Relaxed point defects in Sc3Ni6Si2 (Im-3m)

Each is one defect in a periodic cell, named by the atoms that it adds and removes. Nearby atoms may have rearranged, and its site needn't be the most stable one. Unless it was free, the lattice is the bulk crystal's, which may come from another functional.

One interstitial H atom (HNi24Sc12Si8), relaxed in r2SCAN with the lattice free:
45
Lattice="-8.4153 0 0 0 -8.4153 0 -8.4153 -8.4153 8.4153" pbc="T T T"
H -8.398 -8.401 0.007
Sc -5.995 -8.401 0.007
Sc -2.386 -8.401 0.007
Sc -8.398 -5.998 0.007
Ni -5.591 -5.594 0.007
Ni -2.79 -5.594 0.007
Ni -5.591 -2.794 0.007
Ni -2.79 -2.794 0.007
Sc -8.398 -2.389 0.007
Ni -4.19 -9.802 1.408
Ni -4.19 -7 1.408
Ni -9.799 -4.194 1.408
Ni -6.997 -4.194 1.408
Sc -4.19 -4.194 1.818
Si -10.489 -10.493 2.098
Si -6.307 -10.493 2.098
Si -10.489 -6.31 2.098
Si -6.307 -6.31 2.098
Sc -8.398 -8.401 2.41
Ni -8.398 -11.209 2.814
Ni -11.206 -8.401 2.814
Ni -5.591 -8.401 2.814
Ni -8.398 -5.594 2.814
Sc -10.209 -12.609 4.214
Sc -6.587 -12.609 4.214
Sc -12.606 -10.213 4.214
Ni -9.799 -9.802 4.214
Ni -6.997 -9.802 4.214
Ni -9.799 -7 4.214
Ni -6.997 -7 4.214
Sc -12.606 -6.59 4.214
Ni -8.398 -14.009 5.614
Ni -8.398 -11.209 5.614
Ni -14.006 -8.401 5.614
Ni -11.206 -8.401 5.614
Sc -8.398 -8.401 6.019
Si -14.722 -14.725 6.331
Si -10.489 -14.725 6.331
Si -14.722 -10.493 6.331
Si -10.489 -10.493 6.331
Sc -12.606 -12.609 6.611
Ni -12.606 -15.416 7.021
Ni -15.412 -12.609 7.021
Ni -9.799 -12.609 7.021
Ni -12.606 -9.802 7.021
